Relaxed crystal structures

LiAg2Sn (Fm-3m), relaxed in PBE:
{"group": "Fm-3m", "cell": {"a": 6.684}, "sites": [["Li", "4a", 0, 0, 0], ["Ag", "8c", 0.25, 0.25, 0.25], ["Sn", "4b", 0.5, 0.5, 0.5]]}

Li7Sn2 (Cmmm), relaxed in PBE:
{"group": "Cmmm", "cell": {"a": 9.813, "b": 13.836, "c": 4.706}, "sites": [["Sn", "4h", 0.164, 0, 0.5], ["Sn", "4i", 0, 0.3187, 0], ["Li", "2a", 0, 0, 0], ["Li", "2c", 0.5, 0, 0.5], ["Li", "4g", 0.3451, 0, 0], ["Li", "4j", 0, 0.1731, 0.5], ["Li", "8p", 0.185, 0.1582, 0], ["Li", "8q", 0.3414, 0.161, 0.5]]}

Li5Sn (Cmcm), relaxed in PBE:
{"group": "Cmcm", "cell": {"a": 5.686, "b": 9.062, "c": 8.213}, "sites": [["Sn", "4c", 0, 0.1312, 0.25], ["Li", "4c", 0, 0.6147, 0.25], ["Li", "16h", 0.2415, 0.1255, 0.5824]]}

Li13Sn5 (P-3m1), relaxed in PBE:
{"group": "P-3m1", "cell": {"a": 4.69, "c": 17.087}, "sites": [["Sn", "1a", 0, 0, 0], ["Sn", "2d", "1/3", "2/3", 0.2213], ["Sn", "2d", "1/3", "2/3", 0.3919], ["Li", "1b", 0, 0, 0.5], ["Li", "2c", 0, 0, 0.1631], ["Li", "2c", 0, 0, 0.3276], ["Li", "2d", "1/3", "2/3", 0.0537], ["Li", "2d", "1/3", "2/3", 0.554], ["Li", "2d", "1/3", "2/3", 0.7174], ["Li", "2d", "1/3", "2/3", 0.8889]]}

Li7Sn (R-3m), relaxed in PBE:
{"group": "R-3m", "cell": {"a": 4.741, "c": 46.043}, "sites": [["Sn", "6c", 0, 0, 0.2837], ["Li", "6c", 0, 0, 0.0322], ["Li", "6c", 0, 0, 0.0881], ["Li", "6c", 0, 0, 0.1555], ["Li", "6c", 0, 0, 0.2224], ["Li", "6c", 0, 0, 0.3462], ["Li", "6c", 0, 0, 0.4032], ["Li", "6c", 0, 0, 0.4683]]}

Li8SnB (R-3m), relaxed in PBE:
{"group": "R-3m", "cell": {"a": 4.495, "c": 57.256}, "sites": [["B", "6c", 0, 0, 0.0136], ["Sn", "6c", 0, 0, 0.2067], ["Li", "6c", 0, 0, 0.0526], ["Li", "6c", 0, 0, 0.1086], ["Li", "6c", 0, 0, 0.1556], ["Li", "6c", 0, 0, 0.2569], ["Li", "6c", 0, 0, 0.3199], ["Li", "6c", 0, 0, 0.3662], ["Li", "6c", 0, 0, 0.4289], ["Li", "6c", 0, 0, 0.4744]]}

Li7Sn (R-3m), relaxed in PBE:
{"group": "R-3m", "cell": {"a": 4.744, "c": 46.298}, "sites": [["Sn", "6c", 0, 0, 0.3768], ["Li", "3a", 0, 0, 0], ["Li", "3b", 0, 0, 0.5], ["Li", "6c", 0, 0, 0.0586], ["Li", "6c", 0, 0, 0.1234], ["Li", "6c", 0, 0, 0.1881], ["Li", "6c", 0, 0, 0.2575], ["Li", "6c", 0, 0, 0.3147], ["Li", "6c", 0, 0, 0.4364]]}

Li7Sn (R-3m), relaxed in PBE:
{"group": "R-3m", "cell": {"a": 4.726, "c": 23.1}, "sites": [["Sn", "3a", 0, 0, 0], ["Li", "3b", 0, 0, 0.5], ["Li", "6c", 0, 0, 0.123], ["Li", "6c", 0, 0, 0.2589], ["Li", "6c", 0, 0, 0.3726]]}

Li7Sn (Fm-3m), relaxed in PBE:
{"group": "Fm-3m", "cell": {"a": 8.426}, "sites": [["Sn", "4a", 0, 0, 0], ["Li", "4b", 0.5, 0.5, 0.5], ["Li", "24d", 0, 0.25, 0.25]]}

Li7Sn (Im-3m), relaxed in PBE:
{"group": "Im-3m", "cell": {"a": 6.689}, "sites": [["Sn", "2a", 0, 0, 0], ["Li", "6b", 0, 0.5, 0.5], ["Li", "8c", 0.25, 0.25, 0.25]]}

Li7Sn (R-3m), relaxed in PBE:
{"group": "R-3m", "cell": {"a": 4.712, "c": 46.794}, "sites": [["Sn", "6c", 0, 0, 0.0932], ["Li", "6c", 0, 0, 0.0329], ["Li", "6c", 0, 0, 0.1533], ["Li", "6c", 0, 0, 0.2187], ["Li", "6c", 0, 0, 0.2749], ["Li", "6c", 0, 0, 0.3415], ["Li", "6c", 0, 0, 0.4069], ["Li", "6c", 0, 0, 0.4641]]}
